Relaxed surfaces of Pd17Ti3Au6Mg2 (P4/mmm)

Miller indices refer to the conventional cell with roughly a = 4.0 Å, c = 27.2 Å. A slab's termination, or an adsorbate's site, needn't be the most stable one. Unless it was free, the lattice is the bulk crystal's, which may come from another functional.

A (001) slab (6 Au, 2 Mg, 17 Pd and 3 Ti atoms), relaxed in RPBE with the first 14 atoms held:
28
Lattice="4.0668 0 0 0 4.0668 0 0 0 40.2502" pbc="T T F"
Pd 2.033 0 6.124
Pd 0 2.033 6.124
Ti 0 0 7.942
Pd 2.033 2.033 7.95
Pd 2.033 0 9.833
Pd 0 2.033 9.833
Mg 0 0 11.922
Au 2.033 2.033 11.86
Pd 2.033 0 13.879
Pd 0 2.033 13.879
Mg 0 0 15.837
Au 2.033 2.033 15.898
Pd 2.033 0 17.926
Pd 0 2.033 17.926
Ti 0 0 19.769
Pd 2.033 2.033 19.808
Pd 2.033 0 21.663
Pd 0 2.033 21.663
Au 2.033 2.033 23.723
Au 0 0 23.777
Pd 2.033 0 25.833
Pd 0 2.033 25.833
Pd 0 0 27.684
Ti 2.033 2.033 27.74
Pd 2.033 0 29.548
Pd 0 2.033 29.548
Au 0 0 31.596
Au 2.033 2.033 31.675

A (001) slab (6 Au, 2 Mg, 17 Pd and 3 Ti atoms), relaxed in RPBE with the first 14 atoms held:
28
Lattice="4.0668 0 0 0 4.0668 0 0 0 40.2502" pbc="T T F"
Au 2.033 2.033 6.101
Au 0 0 6.172
Pd 2.033 0 8.221
Pd 0 2.033 8.221
Pd 0 0 10.069
Ti 2.033 2.033 10.069
Pd 2.033 0 11.924
Pd 0 2.033 11.924
Au 0 0 13.984
Au 2.033 2.033 14.038
Pd 2.033 0 16.092
Pd 0 2.033 16.092
Pd 2.033 2.033 17.942
Ti 0 0 17.993
Pd 2.033 0 19.829
Pd 0 2.033 19.829
Mg 0 0 21.919
Au 2.033 2.033 21.858
Pd 2.033 0 23.878
Pd 0 2.033 23.878
Mg 0 0 25.835
Au 2.033 2.033 25.896
Pd 2.033 0 27.915
Pd 0 2.033 27.915
Ti 0 0 29.806
Pd 2.033 2.033 29.797
Pd 2.033 0 31.624
Pd 0 2.033 31.624

A (001) slab with H added as an adsorbate (24 Au, 1 H, 8 Mg, 68 Pd and 12 Ti atoms), relaxed in RPBE with the first 56 atoms held:
113
Lattice="8.1336 0 0 0 8.1336 0 0 0 40.2502" pbc="T T F"
Au 2.033 2.033 6.101
Au 6.1 2.033 6.101
Au 2.033 6.1 6.101
Au 6.1 6.1 6.101
Au 0 0 6.172
Au 4.067 0 6.172
Au 0 4.067 6.172
Au 4.067 4.067 6.172
Pd 2.033 0 8.221
Pd 6.1 0 8.221
Pd 0 2.033 8.221
Pd 4.067 2.033 8.221
Pd 2.033 4.067 8.221
Pd 6.1 4.067 8.221
Pd 0 6.1 8.221
Pd 4.067 6.1 8.221
Pd 0 0 10.069
Pd 4.067 0 10.069
Ti 2.033 2.033 10.069
Ti 6.1 2.033 10.069
Pd 0 4.067 10.069
Pd 4.067 4.067 10.069
Ti 2.033 6.1 10.069
Ti 6.1 6.1 10.069
Pd 2.033 0 11.924
Pd 6.1 0 11.924
Pd 0 2.033 11.924
Pd 4.067 2.033 11.924
Pd 2.033 4.067 11.924
Pd 6.1 4.067 11.924
Pd 0 6.1 11.924
Pd 4.067 6.1 11.924
Au 0 0 13.984
Au 4.067 0 13.984
Au 2.033 2.033 14.038
Au 6.1 2.033 14.038
Au 0 4.067 13.984
Au 4.067 4.067 13.984
Au 2.033 6.1 14.038
Au 6.1 6.1 14.038
Pd 2.033 0 16.092
Pd 6.1 0 16.092
Pd 0 2.033 16.092
Pd 4.067 2.033 16.092
Pd 2.033 4.067 16.092
Pd 6.1 4.067 16.092
Pd 0 6.1 16.092
Pd 4.067 6.1 16.092
Pd 2.033 2.033 17.942
Pd 6.1 2.033 17.942
Pd 2.033 6.1 17.942
Pd 6.1 6.1 17.942
Ti 0 0 17.993
Ti 4.067 0 17.993
Ti 0 4.067 17.993
Ti 4.067 4.067 17.993
Pd 2.033 0 19.827
Pd 6.1 0 19.826
Pd 0 2.033 19.827
Pd 4.067 2.033 19.827
Pd 2.033 4.067 19.827
Pd 6.1 4.066 19.826
Pd 0 6.1 19.826
Pd 4.066 6.1 19.826
Au 2.033 2.033 21.849
Au 6.1 2.033 21.853
Mg 4.068 4.068 21.917
Mg 8.132 4.068 21.917
Au 2.033 6.1 21.853
Au 6.1 6.1 21.852
Mg 4.068 8.132 21.917
Mg 8.132 8.132 21.917
Pd 6.1 -0.001 23.879
Pd 4.068 2.033 23.877
Pd 8.132 2.033 23.877
Pd 2.033 4.068 23.877
Pd 6.1 4.067 23.879
Pd -0.001 6.1 23.879
Pd 4.067 6.1 23.879
Pd 2.033 8.132 23.877
Mg 0 0 25.841
Mg 4.067 0 25.841
Mg 0 4.067 25.841
Mg 4.067 4.067 25.841
Au 2.033 2.033 25.892
Au 6.1 2.033 25.9
Au 2.033 6.1 25.9
Au 6.1 6.1 25.901
Pd 2.033 0 27.918
Pd 6.1 0 27.92
Pd 0 2.033 27.918
Pd 4.067 2.033 27.918
Pd 2.033 4.067 27.918
Pd 6.1 4.067 27.92
Pd 0 6.1 27.92
Pd 4.067 6.1 27.92
Pd 2.033 2.033 29.781
Pd 6.1 2.033 29.807
Ti 4.086 4.086 29.803
Ti 8.115 4.086 29.803
Pd 2.033 6.1 29.807
Pd 6.1 6.1 29.809
Ti 4.086 8.115 29.803
Ti 8.115 8.115 29.803
Pd 2.033 0.01 31.635
Pd 6.1 0.007 31.627
Pd 0.01 2.033 31.635
Pd 4.057 2.033 31.635
Pd 2.033 4.057 31.635
Pd 6.1 4.06 31.627
Pd 0.007 6.1 31.627
Pd 4.06 6.1 31.627
H 2.033 2.033 31.893

A (001) slab with H added as an adsorbate (24 Au, 1 H, 8 Mg, 68 Pd and 12 Ti atoms), relaxed in RPBE with the first 56 atoms held:
113
Lattice="8.1336 0 0 0 8.1336 0 0 0 40.2502" pbc="T T F"
Au 2.033 2.033 6.101
Au 6.1 2.033 6.101
Au 2.033 6.1 6.101
Au 6.1 6.1 6.101
Au 0 0 6.172
Au 4.067 0 6.172
Au 0 4.067 6.172
Au 4.067 4.067 6.172
Pd 2.033 0 8.221
Pd 6.1 0 8.221
Pd 0 2.033 8.221
Pd 4.067 2.033 8.221
Pd 2.033 4.067 8.221
Pd 6.1 4.067 8.221
Pd 0 6.1 8.221
Pd 4.067 6.1 8.221
Pd 0 0 10.069
Pd 4.067 0 10.069
Ti 2.033 2.033 10.069
Ti 6.1 2.033 10.069
Pd 0 4.067 10.069
Pd 4.067 4.067 10.069
Ti 2.033 6.1 10.069
Ti 6.1 6.1 10.069
Pd 2.033 0 11.924
Pd 6.1 0 11.924
Pd 0 2.033 11.924
Pd 4.067 2.033 11.924
Pd 2.033 4.067 11.924
Pd 6.1 4.067 11.924
Pd 0 6.1 11.924
Pd 4.067 6.1 11.924
Au 0 0 13.984
Au 4.067 0 13.984
Au 2.033 2.033 14.038
Au 6.1 2.033 14.038
Au 0 4.067 13.984
Au 4.067 4.067 13.984
Au 2.033 6.1 14.038
Au 6.1 6.1 14.038
Pd 2.033 0 16.092
Pd 6.1 0 16.092
Pd 0 2.033 16.092
Pd 4.067 2.033 16.092
Pd 2.033 4.067 16.092
Pd 6.1 4.067 16.092
Pd 0 6.1 16.092
Pd 4.067 6.1 16.092
Pd 2.033 2.033 17.942
Pd 6.1 2.033 17.942
Pd 2.033 6.1 17.942
Pd 6.1 6.1 17.942
Ti 0 0 17.993
Ti 4.067 0 17.993
Ti 0 4.067 17.993
Ti 4.067 4.067 17.993
Pd 2.033 0 19.826
Pd 6.101 0 19.826
Pd 0 2.034 19.826
Pd 4.067 2.033 19.826
Pd 2.034 4.067 19.826
Pd 6.1 4.067 19.826
Pd 0 6.1 19.826
Pd 4.067 6.101 19.826
Mg 0 0 21.911
Mg 4.067 0 21.91
Au 2.032 2.034 21.854
Au 6.101 2.034 21.854
Mg 0 4.067 21.912
Mg 4.067 4.067 21.91
Au 2.033 6.1 21.854
Au 6.1 6.1 21.854
Pd 2.033 0 23.87
Pd 6.1 0 23.87
Pd 0 2.034 23.874
Pd 4.067 2.033 23.868
Pd 2.035 4.067 23.872
Pd 6.098 4.067 23.872
Pd 0 6.1 23.872
Pd 4.067 6.101 23.871
Mg 0 0.002 25.8
Mg 4.067 -0.001 25.806
Mg 0 4.063 25.801
Mg 4.067 4.067 25.807
Au 2.045 2.032 25.889
Au 6.088 2.032 25.889
Au 2.034 6.102 25.889
Au 6.099 6.102 25.889
Pd 2.052 0.011 27.921
Pd 6.082 0.011 27.921
Pd 0 2.01 27.891
Pd 2.018 4.067 27.914
Pd 6.116 4.067 27.914
Pd 0 6.118 27.913
Pd 4.067 6.083 27.916
Pd 4.067 2.051 27.955
Ti 0 4.056 29.672
Ti 4.067 4.063 29.713
Ti 0 8.102 29.67
Ti 4.067 8.121 29.693
Pd 1.968 2.062 29.884
Pd 6.166 2.062 29.884
Pd 2.032 6.116 29.861
Pd 6.102 6.116 29.861
Pd 4.067 1.596 31.625
Pd 1.577 0.003 31.713
Pd 6.557 0.003 31.713
Pd 2.526 4.102 31.687
Pd 5.608 4.102 31.687
Pd 0 5.592 31.669
Pd 4.067 6.607 31.679
Pd 0 2.637 31.821
H 0 0.819 32.07

A (001) slab with OH added as an adsorbate (24 Au, 1 H, 8 Mg, 1 O, 68 Pd and 12 Ti atoms), relaxed in RPBE with the first 56 atoms held:
114
Lattice="8.1336 0 0 0 8.1336 0 0 0 40.2502" pbc="T T F"
Au 2.033 2.033 6.101
Au 6.1 2.033 6.101
Au 2.033 6.1 6.101
Au 6.1 6.1 6.101
Au 0 0 6.172
Au 4.067 0 6.172
Au 0 4.067 6.172
Au 4.067 4.067 6.172
Pd 2.033 0 8.221
Pd 6.1 0 8.221
Pd 0 2.033 8.221
Pd 4.067 2.033 8.221
Pd 2.033 4.067 8.221
Pd 6.1 4.067 8.221
Pd 0 6.1 8.221
Pd 4.067 6.1 8.221
Pd 0 0 10.069
Pd 4.067 0 10.069
Ti 2.033 2.033 10.069
Ti 6.1 2.033 10.069
Pd 0 4.067 10.069
Pd 4.067 4.067 10.069
Ti 2.033 6.1 10.069
Ti 6.1 6.1 10.069
Pd 2.033 0 11.924
Pd 6.1 0 11.924
Pd 0 2.033 11.924
Pd 4.067 2.033 11.924
Pd 2.033 4.067 11.924
Pd 6.1 4.067 11.924
Pd 0 6.1 11.924
Pd 4.067 6.1 11.924
Au 0 0 13.984
Au 4.067 0 13.984
Au 2.033 2.033 14.038
Au 6.1 2.033 14.038
Au 0 4.067 13.984
Au 4.067 4.067 13.984
Au 2.033 6.1 14.038
Au 6.1 6.1 14.038
Pd 2.033 0 16.092
Pd 6.1 0 16.092
Pd 0 2.033 16.092
Pd 4.067 2.033 16.092
Pd 2.033 4.067 16.092
Pd 6.1 4.067 16.092
Pd 0 6.1 16.092
Pd 4.067 6.1 16.092
Pd 2.033 2.033 17.942
Pd 6.1 2.033 17.942
Pd 2.033 6.1 17.942
Pd 6.1 6.1 17.942
Ti 0 0 17.993
Ti 4.067 0 17.993
Ti 0 4.067 17.993
Ti 4.067 4.067 17.993
Pd 2.033 0 19.827
Pd 6.1 0 19.826
Pd 0 2.033 19.827
Pd 4.067 2.033 19.827
Pd 2.033 4.067 19.827
Pd 6.1 4.067 19.826
Pd 0 6.1 19.826
Pd 4.067 6.1 19.826
Au 2.033 2.033 21.855
Au 6.1 2.033 21.855
Mg 4.068 4.068 21.919
Mg 8.133 4.068 21.919
Au 2.033 6.1 21.855
Au 6.1 6.1 21.856
Mg 4.068 8.133 21.919
Mg 8.133 8.133 21.919
Pd 2.033 0 23.878
Pd 6.1 0.001 23.879
Pd 0 2.033 23.878
Pd 4.067 2.033 23.878
Pd 2.033 4.067 23.878
Pd 6.1 4.066 23.879
Pd 0.001 6.1 23.879
Pd 4.066 6.1 23.879
Mg 0.002 0.002 25.848
Mg 4.065 0.002 25.848
Mg 0.002 4.065 25.848
Mg 4.065 4.065 25.848
Au 2.033 2.033 25.899
Au 6.1 2.033 25.897
Au 2.033 6.1 25.897
Au 6.1 6.1 25.894
Pd 6.1 0.002 27.913
Pd 4.076 2.033 27.921
Pd 8.124 2.033 27.921
Pd 2.033 4.076 27.921
Pd 6.1 4.065 27.913
Pd 0.002 6.1 27.913
Pd 4.065 6.1 27.913
Pd 2.033 8.124 27.921
Pd 2.033 2.033 29.746
Pd 6.1 2.033 29.824
Ti 4.086 4.086 29.817
Ti 8.114 4.086 29.817
Pd 2.033 6.1 29.824
Pd 6.1 6.1 29.783
Ti 4.086 8.114 29.817
Ti 8.114 8.114 29.817
Pd 4.076 2.033 31.638
Pd 8.124 2.033 31.638
Pd 2.033 4.076 31.638
Pd 6.1 4.084 31.623
Pd 4.084 6.1 31.623
Pd 8.117 6.1 31.623
Pd 2.033 8.124 31.638
Pd 6.1 8.117 31.623
O 2.033 2.033 32.906
H 2.033 2.033 33.879

A (001) slab with OH added as an adsorbate (24 Au, 1 H, 8 Mg, 1 O, 68 Pd and 12 Ti atoms), relaxed in RPBE with the first 56 atoms held:
114
Lattice="8.1336 0 0 0 8.1336 0 0 0 40.2502" pbc="T T F"
Au 2.033 2.033 6.101
Au 6.1 2.033 6.101
Au 2.033 6.1 6.101
Au 6.1 6.1 6.101
Au 0 0 6.172
Au 4.067 0 6.172
Au 0 4.067 6.172
Au 4.067 4.067 6.172
Pd 2.033 0 8.221
Pd 6.1 0 8.221
Pd 0 2.033 8.221
Pd 4.067 2.033 8.221
Pd 2.033 4.067 8.221
Pd 6.1 4.067 8.221
Pd 0 6.1 8.221
Pd 4.067 6.1 8.221
Pd 0 0 10.069
Pd 4.067 0 10.069
Ti 2.033 2.033 10.069
Ti 6.1 2.033 10.069
Pd 0 4.067 10.069
Pd 4.067 4.067 10.069
Ti 2.033 6.1 10.069
Ti 6.1 6.1 10.069
Pd 2.033 0 11.924
Pd 6.1 0 11.924
Pd 0 2.033 11.924
Pd 4.067 2.033 11.924
Pd 2.033 4.067 11.924
Pd 6.1 4.067 11.924
Pd 0 6.1 11.924
Pd 4.067 6.1 11.924
Au 0 0 13.984
Au 4.067 0 13.984
Au 2.033 2.033 14.038
Au 6.1 2.033 14.038
Au 0 4.067 13.984
Au 4.067 4.067 13.984
Au 2.033 6.1 14.038
Au 6.1 6.1 14.038
Pd 2.033 0 16.092
Pd 6.1 0 16.092
Pd 0 2.033 16.092
Pd 4.067 2.033 16.092
Pd 2.033 4.067 16.092
Pd 6.1 4.067 16.092
Pd 0 6.1 16.092
Pd 4.067 6.1 16.092
Pd 2.033 2.033 17.942
Pd 6.1 2.033 17.942
Pd 2.033 6.1 17.942
Pd 6.1 6.1 17.942
Ti 0 0 17.993
Ti 4.067 0 17.993
Ti 0 4.067 17.993
Ti 4.067 4.067 17.993
Pd -0.001 2.033 19.824
Pd 4.066 2.032 19.825
Pd 2.032 4.066 19.825
Pd 6.099 4.066 19.824
Pd 4.066 6.099 19.823
Pd 8.133 6.099 19.825
Pd 2.032 8.133 19.823
Pd 6.099 8.132 19.825
Au 2.029 2.03 21.85
Au 6.1 2.033 21.849
Au 6.097 6.095 21.85
Mg 4.064 4.066 21.913
Mg 8.131 4.064 21.914
Au 2.032 6.099 21.85
Mg -0.001 8.131 21.913
Mg 4.062 8.129 21.91
Pd 4.062 2.027 23.862
Pd 8.131 2.029 23.877
Pd 2.029 4.061 23.867
Pd 6.096 4.065 23.877
Pd 4.063 6.097 23.874
Pd 8.128 6.096 23.867
Pd 2.03 8.13 23.874
Pd 6.094 8.129 23.862
Mg 4.06 4.057 25.83
Mg 8.13 4.064 25.834
Mg 4.063 8.13 25.843
Mg 8.124 8.127 25.83
Au 2.051 2.035 25.89
Au 6.072 2.005 25.883
Au 2.018 6.085 25.884
Au 6.102 6.118 25.89
Pd 8.117 2.02 27.843
Pd 6.087 4.051 27.843
Pd 2.029 4.054 27.922
Pd 4.06 6.091 27.872
Pd 8.121 6.096 27.922
Pd 2.024 8.127 27.872
Pd 4.059 2.023 27.982
Pd 6.09 8.126 27.982
Ti 0.032 0.021 29.811
Pd 1.904 1.992 29.789
Pd 6.173 2.106 29.79
Ti 4.088 4.098 29.811
Ti 8.121 4.054 29.774
Pd 6.059 5.971 29.789
Pd 2.05 6.116 29.769
Ti 4.003 8.07 29.792
Pd 4.036 2.018 31.511
Pd 6.085 8.103 31.511
Pd 2.054 4.071 31.57
Pd 0.005 6.121 31.57
Pd 4.054 6.102 31.63
Pd 2.035 8.12 31.63
Pd 0.02 2.04 31.732
Pd 6.107 4.087 31.732
O 6.891 2.824 33.315
H 6.227 2.16 33.575

A (001) slab with OH added as an adsorbate (24 Au, 1 H, 8 Mg, 1 O, 68 Pd and 12 Ti atoms), relaxed in RPBE with the first 56 atoms held:
114
Lattice="8.1336 0 0 0 8.1336 0 0 0 40.2502" pbc="T T F"
Au 2.033 2.033 6.101
Au 6.1 2.033 6.101
Au 2.033 6.1 6.101
Au 6.1 6.1 6.101
Au 0 0 6.172
Au 4.067 0 6.172
Au 0 4.067 6.172
Au 4.067 4.067 6.172
Pd 2.033 0 8.221
Pd 6.1 0 8.221
Pd 0 2.033 8.221
Pd 4.067 2.033 8.221
Pd 2.033 4.067 8.221
Pd 6.1 4.067 8.221
Pd 0 6.1 8.221
Pd 4.067 6.1 8.221
Pd 0 0 10.069
Pd 4.067 0 10.069
Ti 2.033 2.033 10.069
Ti 6.1 2.033 10.069
Pd 0 4.067 10.069
Pd 4.067 4.067 10.069
Ti 2.033 6.1 10.069
Ti 6.1 6.1 10.069
Pd 2.033 0 11.924
Pd 6.1 0 11.924
Pd 0 2.033 11.924
Pd 4.067 2.033 11.924
Pd 2.033 4.067 11.924
Pd 6.1 4.067 11.924
Pd 0 6.1 11.924
Pd 4.067 6.1 11.924
Au 0 0 13.984
Au 4.067 0 13.984
Au 2.033 2.033 14.038
Au 6.1 2.033 14.038
Au 0 4.067 13.984
Au 4.067 4.067 13.984
Au 2.033 6.1 14.038
Au 6.1 6.1 14.038
Pd 2.033 0 16.092
Pd 6.1 0 16.092
Pd 0 2.033 16.092
Pd 4.067 2.033 16.092
Pd 2.033 4.067 16.092
Pd 6.1 4.067 16.092
Pd 0 6.1 16.092
Pd 4.067 6.1 16.092
Pd 2.033 2.033 17.942
Pd 6.1 2.033 17.942
Pd 2.033 6.1 17.942
Pd 6.1 6.1 17.942
Ti 0 0 17.993
Ti 4.067 0 17.993
Ti 0 4.067 17.993
Ti 4.067 4.067 17.993
Pd 2.027 0 19.825
Pd 6.094 0 19.825
Pd 4.061 2.033 19.826
Pd 8.128 2.033 19.824
Pd 2.027 4.067 19.825
Pd 6.094 4.067 19.825
Pd 4.061 6.1 19.824
Pd 8.128 6.1 19.826
Mg 8.118 0 21.916
Au 2.015 2.033 21.852
Au 6.088 2.033 21.851
Mg 4.05 4.069 21.914
Mg 8.118 4.066 21.916
Au 2.019 6.1 21.852
Au 6.083 6.1 21.852
Mg 4.05 8.131 21.914
Pd 2.009 0.001 23.875
Pd 6.074 0 23.873
Pd 4.041 2.033 23.864
Pd 8.112 2.033 23.882
Pd 2.009 4.066 23.875
Pd 6.074 4.067 23.873
Pd 4.042 6.1 23.879
Pd 8.108 6.1 23.87
Mg 4.035 0.005 25.843
Mg 4.035 4.062 25.843
Mg 8.102 4.069 25.838
Mg 8.102 8.132 25.838
Au 2.029 2.033 25.898
Au 6.039 2.033 25.888
Au 1.989 6.1 25.889
Au 6.078 6.1 25.891
Pd 8.081 2.033 27.834
Pd 1.995 0.004 27.909
Pd 6.054 0.001 27.913
Pd 1.995 4.063 27.909
Pd 6.054 4.066 27.913
Pd 4.026 6.1 27.87
Pd 8.09 6.1 27.934
Pd 4.019 2.033 28.005
Ti 8.096 0.018 29.806
Pd 1.83 2.033 29.8
Pd 6.141 2.033 29.786
Ti 8.096 4.049 29.806
Ti 4.031 4.138 29.809
Pd 2.023 6.1 29.776
Pd 6.015 6.1 29.795
Ti 4.031 8.063 29.809
Pd 3.993 2.033 31.489
Pd 2.018 4.074 31.604
Pd 6.066 4.082 31.633
Pd 8.107 6.1 31.575
Pd 2.018 8.126 31.604
Pd 6.066 8.119 31.633
Pd 8.086 2.033 31.734
Pd 4.018 6.1 31.657
H 5.888 2.033 33.301
O 6.864 2.033 33.387
